Relaxed point defects in Ga9K7S16 (P1)

Each is one defect in a periodic cell, named by the atoms that it adds and removes. Nearby atoms may have rearranged, and its site needn't be the most stable one. Unless it was free, the lattice is the bulk crystal's, which may come from another functional.

One Ga vacancy (Ga17K14S32, net moment 1 μB), relaxed in r2SCAN+rVV10:
63
Lattice="7.3167 -7.3469 0.0569 21.9531 -7.3438 0.0273 5.4881 -9.2952 14.5699" pbc="T T T"
S 27.43 -13.75 1.037
S 12.822 -6.406 1.028
S 5.489 -2.739 1.038
S 20.13 -10.105 1.075
K 16.457 -10.098 1.663
K 23.793 -10.104 1.68
K 9.183 -6.411 1.67
K 16.436 -6.413 1.661
Ga 12.825 -8.216 2.433
Ga 20.113 -8.213 2.384
Ga 5.489 -4.59 2.401
Ga 20.136 -11.931 2.471
S 7.374 -8.27 3.644
S 18.224 -8.258 3.638
S 7.376 -4.527 3.648
S 18.261 -11.857 3.736
S 10.962 -8.254 3.708
S 14.692 -8.262 3.712
S 3.612 -4.517 3.669
S 22 -11.867 3.757
Ga 7.31 -6.398 4.947
Ga 25.642 -13.73 4.999
Ga 11.008 -6.368 4.994
Ga 21.938 -13.736 5.067
K 20.101 -9.963 5.643
K 12.83 -10.082 5.712
K 16.445 -10.055 5.718
K 9.173 -9.995 5.683
S 5.508 -6.432 6.321
S 9.144 -6.418 6.29
S 23.798 -13.722 6.389
S 20.145 -13.723 6.474
S 29.265 -17.79 8.327
S 25.589 -17.592 8.335
S 14.633 -10.287 8.268
S 10.984 -10.248 8.297
K 18.105 -14.019 8.916
K 25.766 -14.003 8.889
Ga 21.925 -12.762 9.026
Ga 23.724 -17.597 9.715
Ga 27.366 -17.528 9.695
Ga 9.213 -10.198 9.668
Ga 12.86 -10.247 9.662
S 20.186 -12.232 10.716
S 31.015 -19.59 10.767
S 27.361 -15.76 11.023
S 20.069 -15.696 10.965
S 23.842 -15.704 10.966
S 12.711 -12.098 10.977
S 16.555 -12.101 10.973
S 16.547 -15.784 11.066
Ga 21.956 -15.788 12.19
Ga 14.635 -12.074 12.166
Ga 29.264 -19.443 12.294
Ga 14.631 -15.778 12.251
K 10.973 -13.893 13.009
K 18.295 -13.901 13
K 18.492 -17.55 13.086
K 25.45 -17.558 13.062
S 29.266 -21.261 13.614
S 21.953 -17.58 13.628
S 14.636 -13.916 13.565
S 7.297 -10.281 13.575
